Relaxed point defects in Ga2SbAs (I-42d)

Each is one defect in a periodic cell, named by the atoms that it adds and removes. Nearby atoms may have rearranged, and its site needn't be the most stable one. Unless it was free, the lattice is the bulk crystal's, which may come from another functional.

Ge in place of one Ga atom (As12Ga23GeSb12, charge -1), relaxed in r2SCAN:
48
Lattice="2.9522 -8.8566 -5.8815 2.9522 8.8566 -5.8815 8.8566 -2.9522 5.8815" pbc="T T T"
Sb 5.895 -2.914 -8.883
Sb 5.708 2.966 -8.788
As 8.892 -0.229 -8.733
Ga 4.406 -4.527 -7.476
Ga 7.38 -1.449 -7.281
Ga 4.356 1.297 -7.306
As 5.957 -5.813 -6.13
As 5.9 -0.029 -5.895
Sb 3.055 -8.716 -5.786
Sb 8.88 -3.011 -5.821
As 11.809 -0.009 -5.836
Ga 7.199 -4.482 -4.459
Ga 7.277 1.468 -4.471
Ga 13.174 -4.349 -4.449
Ga 4.536 -1.502 -4.446
Ga 10.474 -1.482 -4.38
Ga 4.572 4.427 -4.421
Ge 4.776 -7.206 -4.242
Sb 8.797 -5.983 -2.972
As 5.856 -2.999 -2.986
Sb 2.932 -0.007 -2.981
As 5.965 2.948 -3.016
As 11.777 -2.984 -2.934
Sb 8.838 -0.007 -2.939
Ga 4.451 1.652 -1.593
Ga 7.374 -7.652 -1.48
Ga 4.351 -4.325 -1.512
Ga 10.274 -4.334 -1.502
Ga 7.32 -1.645 -1.494
Ga 10.33 1.622 -1.471
Ga 7.389 4.287 -1.488
Ga 10.362 -10.164 -1.424
Ga 1.468 -1.565 -1.415
Sb 5.918 -5.929 -0.085
Sb 11.769 -5.94 -0.031
As 2.954 -2.958 -0.006
As 8.825 -2.966 -0.037
Sb 5.843 -0.002 -0.043
Sb 11.772 -0.015 0.028
As 8.87 2.974 -0.014
Ga 7.495 1.478 1.41
Ga 10.118 -7.34 1.514
Ga 7.501 -4.434 1.456
Ga 4.304 -1.543 1.5
Ga 10.133 -1.482 1.471
As 8.799 0.009 2.902
As 8.829 -5.847 2.962
Sb 5.957 -2.952 2.957
